Relaxed structures from a DFT study of ZrI3 (P63/mcm)

They can include metastable forms and reference structures, such as a clean host or a free molecule. Learned potentials proposed many of the starting structures, and made any amorphous part.

A crystal (ZrI3), relaxed in rev-vdW-DF2:
{"group": "Pmmn", "origin": 2, "cell": {"a": 6.622, "b": 12.714, "c": 7.34}, "sites": [["I", "2a", 0.25, 0.25, 0.4158], ["I", "2b", 0.25, 0.75, 0.9308], ["I", "4e", 0.25, 0.0843, 0.913], ["I", "4e", 0.25, 0.5886, 0.4133], ["Zr", "4f", 0.0159, 0.25, 0.7468]]}

A crystal (ZrI3), relaxed in rev-vdW-DF2:
{"group": "P6_3/mcm", "cell": {"a": 7.366, "c": 6.538}, "sites": [["I", "6g", 0, 0.3276, 0.25], ["Zr", "2b", 0, 0, 0]]}
